Relaxed structures: P-3m1 Mg3Sb2(0001) on Pm-3m SrTiO3(100)

5 cells of Mg3Sb2(0001) on 6 of SrTiO3(100), with [1-100] along [010]; the film is strained by +2.7% and −1.2% in the plane and −0.3% along its normal. The learned potential PET-MAD placed the film on the substrate, for up to three pairs of terminations. DFT then relaxed up to 6 Å on each side of the interface, with the rest of the substrate held and the rest of the film rigid, and the same atoms of each slab alone.

The interface (60 Mg, 90 O, 40 Sb, 30 Sr and 30 Ti atoms), relaxed in r2SCAN+rVV10:
250
Lattice="-7.804 0 0 -3.902 -11.7059 0 0 0 60.48" pbc="T T F"
O -9.758 -9.758 7.267
O -5.856 -9.758 7.267
O -5.856 -5.856 7.267
O -1.954 -5.856 7.267
O -5.856 -1.954 7.267
O -1.954 -1.954 7.267
Sr -11.702 -11.704 7.476
Sr -7.8 -11.704 7.476
Sr -7.8 -7.802 7.476
Sr -3.898 -7.802 7.476
Sr -7.8 -3.9 7.476
Sr -3.898 -3.9 7.476
Ti -9.754 -9.754 9.168
O -7.805 -9.757 9.213
Ti -5.852 -9.754 9.168
O -3.903 -9.757 9.213
O -9.756 -7.806 9.212
O -5.854 -7.806 9.212
O -7.805 -5.855 9.213
Ti -5.852 -5.852 9.168
O -3.903 -5.855 9.213
Ti -1.95 -5.852 9.168
O -5.854 -3.904 9.212
O -1.952 -3.904 9.212
O -7.805 -1.953 9.213
O -3.903 -1.953 9.213
Ti -5.852 -1.95 9.168
Ti -1.95 -1.95 9.168
O -5.854 -0.002 9.212
O -1.952 -0.002 9.212
O -9.756 -9.757 11.179
O -5.854 -9.757 11.179
Sr -7.802 -7.803 11.221
Sr -3.9 -7.803 11.221
O -5.854 -5.855 11.179
O -1.952 -5.855 11.179
Sr -7.802 -3.901 11.221
Sr -3.9 -3.901 11.221
O -5.854 -1.953 11.179
O -1.952 -1.953 11.179
Sr -7.802 0.001 11.221
Sr -3.9 0.001 11.221
Ti -9.755 -9.755 13.114
O -7.804 -9.755 13.114
Ti -5.853 -9.755 13.114
O -3.902 -9.755 13.114
O -9.755 -7.804 13.114
O -5.853 -7.804 13.114
O -7.804 -5.853 13.114
Ti -5.853 -5.853 13.114
O -3.902 -5.853 13.114
Ti -1.951 -5.853 13.114
O -5.853 -3.902 13.114
O -1.951 -3.902 13.114
O -7.804 -1.951 13.114
Ti -5.853 -1.951 13.114
O -3.902 -1.951 13.114
Ti -1.951 -1.951 13.114
O -5.853 0 13.114
O -1.951 0 13.114
O -9.755 -9.755 15.065
O -5.853 -9.755 15.065
Sr -7.804 -7.804 15.065
Sr -3.902 -7.804 15.065
O -5.853 -5.853 15.065
O -1.951 -5.853 15.065
Sr -7.804 -3.902 15.065
Sr -3.902 -3.902 15.065
O -5.853 -1.951 15.065
O -1.951 -1.951 15.065
Sr -3.902 0 15.065
Sr 0 0 15.065
Ti -9.755 -9.755 17.016
O -7.804 -9.755 17.016
Ti -5.853 -9.755 17.016
O -3.902 -9.755 17.016
O -9.755 -7.804 17.016
O -5.853 -7.804 17.016
O -7.804 -5.853 17.016
Ti -5.853 -5.853 17.016
O -3.902 -5.853 17.016
Ti -1.951 -5.853 17.016
O -5.853 -3.902 17.016
O -1.951 -3.902 17.016
O -7.804 -1.951 17.016
Ti -5.853 -1.951 17.016
O -3.902 -1.951 17.016
Ti -1.951 -1.951 17.016
O -5.853 0 17.016
O -1.951 0 17.016
O -9.755 -9.755 18.967
O -5.853 -9.755 18.967
Sr -7.804 -7.804 18.967
Sr -3.902 -7.804 18.967
O -5.853 -5.853 18.967
O -1.951 -5.853 18.967
Sr -7.804 -3.902 18.967
Sr -3.902 -3.902 18.967
O -5.853 -1.951 18.967
O -1.951 -1.951 18.967
Sr -3.902 0 18.967
Sr 0 0 18.967
O -9.697 -11.694 20.936
Ti -5.836 -9.751 20.927
O -3.899 -9.805 20.902
Ti -9.748 -9.744 20.894
O -7.816 -9.7 20.942
O -9.807 -7.795 20.941
O -5.803 -7.799 20.902
O -7.804 -5.899 20.942
Ti -5.851 -5.866 20.914
O -3.9 -5.801 20.924
Ti -1.949 -5.841 20.897
O -5.899 -3.89 20.941
O -1.901 -3.905 20.868
Ti -1.933 -1.956 20.857
O -7.806 -1.892 20.89
Ti -5.84 -1.94 20.913
O -2.006 -0.014 20.945
O -3.906 -1.996 20.962
Sr -11.651 -11.689 22.776
Sr -7.758 -11.656 22.839
Sr -7.799 -7.838 22.81
Sr -3.912 -7.806 22.816
Sr -7.739 -3.897 22.786
Sr -3.94 -3.918 22.789
O -1.897 -2.079 22.843
O -9.825 -9.714 22.929
O -5.843 -9.72 22.853
O -5.834 -5.874 22.896
O -1.969 -5.785 22.912
O -5.953 -1.903 22.93
O -1.739 -0.057 24.544
Ti -1.92 -1.961 24.648
O -7.86 -9.86 24.817
O -6.229 -7.833 24.84
Ti -9.685 -5.767 24.816
O -2.466 -3.833 24.835
O -3.943 -1.683 24.802
Ti -5.775 -9.889 24.861
Ti -9.703 -9.782 24.851
O -3.953 -9.313 24.942
Ti -5.866 -5.977 24.872
O -7.811 -5.431 24.851
O -5.611 -3.895 24.935
Ti -5.733 -1.879 24.879
O -10.174 -11.637 24.972
O -9.454 -7.65 24.994
O -3.913 -6.132 24.974
O -7.931 -2.342 24.984
Mg -7.713 -8.136 26.215
Mg -4.011 -4.066 26.176
Mg -7.46 -3.913 26.224
Mg -3.749 -7.746 26.273
Mg -11.206 -11.555 26.759
Sb -5.962 -10.568 27.584
Sb -5.885 -6.294 27.735
Sb -9.717 -9.297 27.84
Sb -1.875 -4.885 27.814
Sb -5.833 -2.051 27.816
Mg -8.299 -11.51 29.159
Mg -8.339 -2.646 29.272
Mg -8.362 -6.938 29.356
Mg -4.404 -4.391 29.433
Mg -4.363 -9.073 29.492
Sb -3.037 -2.061 30.933
Sb -10.873 -11.427 31.045
Sb -6.978 -9.065 31.033
Sb -3.087 -6.745 31.055
Sb -6.955 -4.427 31.093
Mg -5.714 -11.428 32.005
Mg -9.616 -9.087 32.005
Mg -5.714 -6.745 32.005
Mg -1.812 -4.404 32.005
Mg -5.714 -2.063 32.005
Mg -10.865 -11.429 33.93
Mg -6.963 -9.088 33.93
Mg -3.061 -6.747 33.93
Mg -6.963 -4.406 33.93
Mg -3.061 -2.065 33.93
Sb -5.707 -11.428 34.921
Sb -9.609 -9.087 34.921
Sb -5.707 -6.746 34.921
Sb -1.805 -4.404 34.921
Sb -5.707 -2.063 34.921
Mg -8.29 -11.428 36.557
Mg -4.388 -9.087 36.557
Mg -8.29 -6.746 36.557
Mg -4.388 -4.405 36.557
Mg -8.29 -2.063 36.557
Sb -10.872 -11.429 38.192
Sb -6.97 -9.088 38.192
Sb -3.068 -6.746 38.192
Sb -6.97 -4.405 38.192
Sb -3.068 -2.064 38.192
Mg -5.714 -11.428 39.183
Mg -9.616 -9.087 39.183
Mg -5.714 -6.745 39.183
Mg -1.812 -4.404 39.183
Mg -5.714 -2.063 39.183
Mg -10.865 -11.429 41.108
Mg -6.963 -9.088 41.108
Mg -3.061 -6.747 41.108
Mg -6.963 -4.406 41.108
Mg -3.061 -2.065 41.108
Sb -5.707 -11.428 42.1
Sb -9.609 -9.087 42.1
Sb -5.707 -6.746 42.1
Sb -1.805 -4.404 42.1
Sb -5.707 -2.063 42.1
Mg -8.29 -11.428 43.735
Mg -4.388 -9.087 43.735
Mg -8.29 -6.746 43.735
Mg -4.388 -4.405 43.735
Mg -8.29 -2.063 43.735
Sb -10.872 -11.429 45.371
Sb -6.97 -9.088 45.371
Sb -3.068 -6.746 45.371
Sb -6.97 -4.405 45.371
Sb -3.068 -2.064 45.371
Mg -5.714 -11.428 46.362
Mg -9.616 -9.087 46.362
Mg -5.714 -6.745 46.362
Mg -1.812 -4.404 46.362
Mg -5.714 -2.063 46.362
Mg -10.865 -11.429 48.287
Mg -6.963 -9.088 48.287
Mg -3.061 -6.747 48.287
Mg -6.963 -4.406 48.287
Mg -3.061 -2.065 48.287
Sb -5.705 -11.429 49.283
Sb -9.607 -9.088 49.283
Sb -5.705 -6.747 49.283
Sb -1.803 -4.406 49.283
Sb -5.705 -2.065 49.283
Mg -8.261 -11.435 50.857
Mg -4.359 -9.093 50.857
Mg -8.261 -6.752 50.857
Mg -4.359 -4.411 50.857
Mg -8.261 -2.07 50.857
Sb -10.706 -11.43 52.609
Sb -6.804 -9.089 52.609
Sb -2.902 -6.748 52.609
Sb -6.804 -4.407 52.609
Sb -2.902 -2.066 52.609
Mg -5.561 -11.429 53.256
Mg -9.463 -9.088 53.256
Mg -5.561 -6.747 53.256
Mg -1.659 -4.405 53.256
Mg -5.561 -2.064 53.256

The strained slab of P-3m1 Mg3Sb2(0001) alone (60 Mg and 40 Sb atoms), relaxed in r2SCAN+rVV10:
100
Lattice="-7.804 0 0 -3.902 -11.7059 0 0 0 40.32" pbc="T T F"
Mg -11.185 -11.243 6.948
Mg -7.285 -8.836 7.013
Mg -3.39 -6.603 6.984
Mg -7.255 -4.166 7.001
Sb -6.011 -11.132 7.691
Sb -9.935 -8.91 7.687
Sb -6.025 -6.519 7.687
Sb -2.099 -4.325 7.691
Sb -6.058 -1.834 7.665
Mg -3.329 -1.882 7.972
Mg -8.472 -10.887 9.426
Mg -4.57 -9.154 9.42
Mg -8.491 -6.358 9.386
Mg -4.502 -4.63 9.493
Mg -8.138 -1.903 9.657
Sb -3.042 -1.915 11.088
Sb -10.862 -11.27 11.162
Sb -6.979 -8.91 11.16
Sb -3.071 -6.621 11.167
Sb -6.956 -4.249 11.153
Mg -5.715 -11.273 12.126
Mg -9.617 -8.932 12.126
Mg -5.715 -6.591 12.126
Mg -1.813 -4.25 12.126
Mg -5.715 -1.909 12.126
Mg -10.865 -11.275 14.05
Mg -6.963 -8.934 14.05
Mg -3.062 -6.593 14.05
Mg -6.963 -4.251 14.05
Mg -3.062 -1.91 14.05
Sb -5.707 -11.274 15.041
Sb -9.609 -8.932 15.041
Sb -5.707 -6.591 15.041
Sb -1.805 -4.25 15.041
Sb -5.707 -1.909 15.041
Mg -8.291 -11.274 16.677
Mg -4.389 -8.933 16.677
Mg -8.291 -6.591 16.677
Mg -4.389 -4.25 16.677
Mg -8.291 -1.909 16.677
Sb -10.873 -11.274 18.313
Sb -6.971 -8.933 18.313
Sb -3.069 -6.592 18.313
Sb -6.971 -4.251 18.313
Sb -3.069 -1.91 18.313
Mg -5.715 -11.273 19.304
Mg -9.617 -8.932 19.304
Mg -5.715 -6.591 19.304
Mg -1.813 -4.25 19.304
Mg -5.715 -1.909 19.304
Mg -10.865 -11.275 21.229
Mg -6.963 -8.934 21.229
Mg -3.062 -6.593 21.229
Mg -6.963 -4.251 21.229
Mg -3.062 -1.91 21.229
Sb -5.707 -11.274 22.22
Sb -9.609 -8.932 22.22
Sb -5.707 -6.591 22.22
Sb -1.805 -4.25 22.22
Sb -5.707 -1.909 22.22
Mg -8.291 -11.274 23.856
Mg -4.389 -8.933 23.856
Mg -8.291 -6.591 23.856
Mg -4.389 -4.25 23.856
Mg -8.291 -1.909 23.856
Sb -10.873 -11.274 25.491
Sb -6.971 -8.933 25.491
Sb -3.069 -6.592 25.491
Sb -6.971 -4.251 25.491
Sb -3.069 -1.91 25.491
Mg -5.715 -11.273 26.483
Mg -9.617 -8.932 26.483
Mg -5.715 -6.591 26.483
Mg -1.813 -4.25 26.483
Mg -5.715 -1.909 26.483
Mg -10.865 -11.275 28.408
Mg -6.963 -8.934 28.408
Mg -3.062 -6.593 28.408
Mg -6.963 -4.251 28.408
Mg -3.062 -1.91 28.408
Sb -5.705 -11.275 29.404
Sb -9.607 -8.934 29.404
Sb -5.705 -6.593 29.404
Sb -1.803 -4.252 29.404
Sb -5.705 -1.91 29.404
Mg -8.262 -11.28 30.977
Mg -4.36 -8.939 30.977
Mg -8.262 -6.598 30.977
Mg -4.36 -4.257 30.977
Mg -8.262 -1.915 30.977
Sb -10.707 -11.276 32.729
Sb -6.805 -8.935 32.729
Sb -2.903 -6.594 32.729
Sb -6.805 -4.252 32.729
Sb -2.903 -1.911 32.729
Mg -5.562 -11.275 33.376
Mg -9.464 -8.934 33.376
Mg -5.562 -6.592 33.376
Mg -1.66 -4.251 33.376
Mg -5.562 -1.91 33.376

The interface (60 Mg, 90 O, 40 Sb, 30 Sr and 30 Ti atoms), relaxed in r2SCAN+rVV10:
250
Lattice="-7.804 0 0 -3.902 -11.7059 0 0 0 60.48" pbc="T T F"
O -9.717 -11.671 7.085
O -5.815 -11.671 7.085
O -7.758 -9.727 7.091
O -3.856 -9.727 7.091
O -9.717 -7.77 7.085
O -5.815 -7.77 7.085
O -7.758 -5.825 7.091
O -3.856 -5.825 7.091
O -5.815 -3.868 7.085
O -1.913 -3.868 7.085
O -7.758 -1.923 7.091
O -3.856 -1.923 7.091
Ti -9.816 -9.801 7.179
Ti -5.914 -9.801 7.179
Ti -5.914 -5.899 7.179
Ti -2.012 -5.899 7.179
Ti -5.914 -1.997 7.179
Ti -2.012 -1.997 7.179
Sr -7.839 -7.82 8.919
Sr -3.937 -7.82 8.919
Sr -7.839 -3.918 8.919
Sr -3.937 -3.918 8.919
Sr -3.937 -0.016 8.919
Sr -0.035 -0.016 8.919
O -9.736 -9.749 9.019
O -5.834 -9.749 9.019
O -9.736 -5.847 9.019
O -5.834 -5.847 9.019
O -5.834 -1.945 9.019
O -1.932 -1.945 9.019
Ti -9.798 -9.758 10.987
O -7.782 -9.754 10.97
Ti -5.896 -9.758 10.987
O -3.88 -9.754 10.97
O -9.727 -7.803 10.97
O -5.825 -7.803 10.97
O -7.782 -5.852 10.97
Ti -5.896 -5.856 10.987
O -3.88 -5.852 10.97
Ti -1.994 -5.856 10.987
O -5.825 -3.901 10.97
O -1.923 -3.901 10.97
O -7.782 -1.95 10.97
Ti -5.896 -1.954 10.987
O -3.88 -1.95 10.97
Ti -1.994 -1.954 10.987
O -5.825 0 10.97
O -1.923 0 10.97
O -9.755 -9.755 12.909
O -5.853 -9.755 12.909
Sr -7.804 -7.804 12.909
Sr -3.902 -7.804 12.909
O -5.853 -5.853 12.909
O -1.951 -5.853 12.909
Sr -7.804 -3.902 12.909
Sr -3.902 -3.902 12.909
O -5.853 -1.951 12.909
O -1.951 -1.951 12.909
Sr -3.902 0 12.909
Sr 0 0 12.909
Ti -9.755 -9.755 14.86
O -7.804 -9.755 14.86
Ti -5.853 -9.755 14.86
O -3.902 -9.755 14.86
O -9.755 -7.804 14.86
O -5.853 -7.804 14.86
O -7.804 -5.853 14.86
Ti -5.853 -5.853 14.86
O -3.902 -5.853 14.86
Ti -1.951 -5.853 14.86
O -5.853 -3.902 14.86
O -1.951 -3.902 14.86
O -7.804 -1.951 14.86
Ti -5.853 -1.951 14.86
O -3.902 -1.951 14.86
Ti -1.951 -1.951 14.86
O -5.853 0 14.86
O -1.951 0 14.86
O -9.755 -9.755 16.811
O -5.853 -9.755 16.811
Sr -7.804 -7.804 16.811
Sr -3.902 -7.804 16.811
O -5.853 -5.853 16.811
O -1.951 -5.853 16.811
Sr -7.804 -3.902 16.811
Sr -3.902 -3.902 16.811
O -5.853 -1.951 16.811
O -1.951 -1.951 16.811
Sr -3.902 0 16.811
Sr 0 0 16.811
Ti -9.755 -9.755 18.762
O -7.804 -9.755 18.762
Ti -5.853 -9.755 18.762
O -3.902 -9.755 18.762
O -9.755 -7.804 18.762
O -5.853 -7.804 18.762
O -7.804 -5.853 18.762
Ti -5.853 -5.853 18.762
O -3.902 -5.853 18.762
Ti -1.951 -5.853 18.762
O -5.853 -3.902 18.762
O -1.951 -3.902 18.762
O -7.804 -1.951 18.762
Ti -5.853 -1.951 18.762
O -3.902 -1.951 18.762
Ti -1.951 -1.951 18.762
O -5.853 0 18.762
O -1.951 0 18.762
O -9.784 -9.747 20.73
O -5.839 -9.742 20.662
Sr -7.792 -7.816 20.676
Sr -3.906 -7.817 20.675
O -9.755 -5.874 20.734
O -5.853 -5.831 20.735
Sr -7.808 -3.89 20.676
Sr -3.89 -3.89 20.677
O -5.88 -1.962 20.731
O -1.939 -1.966 20.663
Sr -3.874 -0.001 20.667
Sr -0.015 -0.001 20.673
O -1.931 -0.001 22.537
O -7.828 -9.759 22.585
O -5.834 -7.811 22.594
O -1.933 -3.898 22.599
O -3.926 -1.95 22.591
Ti -9.739 -9.774 22.687
Ti -5.842 -9.779 22.68
O -3.882 -9.764 22.693
O -9.755 -7.783 22.738
O -7.8 -5.861 22.709
Ti -5.841 -5.879 22.698
Ti -9.743 -5.83 22.696
O -3.898 -5.848 22.71
O -5.852 -3.926 22.745
O -7.784 -1.946 22.691
Ti -5.838 -1.935 22.689
Ti -1.94 -1.929 22.681
O -5.861 -0.001 22.738
Sr -7.772 -7.862 24.403
Sr -3.889 -7.86 24.411
Sr -7.793 -3.85 24.414
Sr -3.868 -3.846 24.404
O -5.943 -9.828 24.497
O -2.033 -1.877 24.499
Sr -3.845 -0.001 24.48
Sr -0.078 0 24.555
O -9.696 -9.716 24.697
O -5.862 -6.086 24.712
O -1.96 -5.635 24.709
O -5.8 -1.989 24.701
Mg -9.605 -9.595 26.688
Mg -5.812 -6.465 26.681
Mg -1.924 -5.271 26.677
Mg -5.702 -2.119 26.693
Sb -4.453 -9.142 27.545
Sb -8.35 -2.613 27.558
Sb -8.27 -7.269 27.749
Sb -4.368 -4.442 27.737
Sb -8.241 -11.704 27.812
Mg -1.568 -0.033 28.227
Mg -6.628 -8.835 29.428
Mg -2.822 -7.647 29.393
Mg -6.75 -4.199 29.357
Mg -2.68 -2.978 29.474
Mg -6.197 -0.078 29.893
Sb -8.919 -9.431 31.248
Sb -5.027 -7.071 31.236
Sb -8.925 -4.765 31.242
Sb -5.016 -2.405 31.246
Sb -1.087 -0.066 31.157
Mg -3.772 -9.429 32.206
Mg -7.674 -7.087 32.206
Mg -3.772 -4.746 32.206
Mg -7.674 -2.405 32.206
Mg -3.772 -0.064 32.206
Mg -8.923 -9.43 34.131
Mg -5.021 -7.089 34.131
Mg -8.923 -4.748 34.131
Mg -5.021 -2.407 34.131
Mg -1.119 -0.065 34.131
Sb -3.765 -9.429 35.122
Sb -7.667 -7.088 35.122
Sb -3.765 -4.746 35.122
Sb -7.667 -2.405 35.122
Sb -3.765 -0.064 35.122
Mg -6.349 -9.429 36.758
Mg -2.447 -7.088 36.758
Mg -6.349 -4.747 36.758
Mg -2.447 -2.405 36.758
Mg -6.349 -0.064 36.758
Sb -8.931 -9.43 38.393
Sb -5.029 -7.088 38.393
Sb -8.931 -4.747 38.393
Sb -5.029 -2.406 38.393
Sb -1.127 -0.065 38.393
Mg -3.772 -9.429 39.384
Mg -7.674 -7.087 39.384
Mg -3.772 -4.746 39.384
Mg -7.674 -2.405 39.384
Mg -3.772 -0.064 39.384
Mg -8.923 -9.43 41.309
Mg -5.021 -7.089 41.309
Mg -8.923 -4.748 41.309
Mg -5.021 -2.407 41.309
Mg -1.119 -0.065 41.309
Sb -3.765 -9.429 42.3
Sb -7.667 -7.088 42.3
Sb -3.765 -4.746 42.3
Sb -7.667 -2.405 42.3
Sb -3.765 -0.064 42.3
Mg -6.349 -9.429 43.936
Mg -2.447 -7.088 43.936
Mg -6.349 -4.747 43.936
Mg -2.447 -2.405 43.936
Mg -6.349 -0.064 43.936
Sb -8.931 -9.43 45.571
Sb -5.029 -7.088 45.571
Sb -8.931 -4.747 45.571
Sb -5.029 -2.406 45.571
Sb -1.127 -0.065 45.571
Mg -3.772 -9.429 46.563
Mg -7.674 -7.087 46.563
Mg -3.772 -4.746 46.563
Mg -7.674 -2.405 46.563
Mg -3.772 -0.064 46.563
Mg -8.923 -9.43 48.488
Mg -5.021 -7.089 48.488
Mg -8.923 -4.748 48.488
Mg -5.021 -2.407 48.488
Mg -1.119 -0.065 48.488
Sb -3.763 -9.43 49.484
Sb -7.665 -7.089 49.484
Sb -3.763 -4.748 49.484
Sb -7.665 -2.407 49.484
Sb -3.763 -0.066 49.484
Mg -6.319 -9.435 51.057
Mg -2.417 -7.094 51.057
Mg -6.319 -4.753 51.057
Mg -2.417 -2.412 51.057
Mg -6.319 -0.071 51.057
Sb -8.765 -9.431 52.809
Sb -4.863 -7.09 52.809
Sb -8.765 -4.749 52.809
Sb -4.863 -2.408 52.809
Sb -0.961 -0.066 52.809
Mg -3.619 -9.43 53.456
Mg -7.521 -7.089 53.456
Mg -3.619 -4.747 53.456
Mg -7.521 -2.406 53.456
Mg -3.619 -0.065 53.456
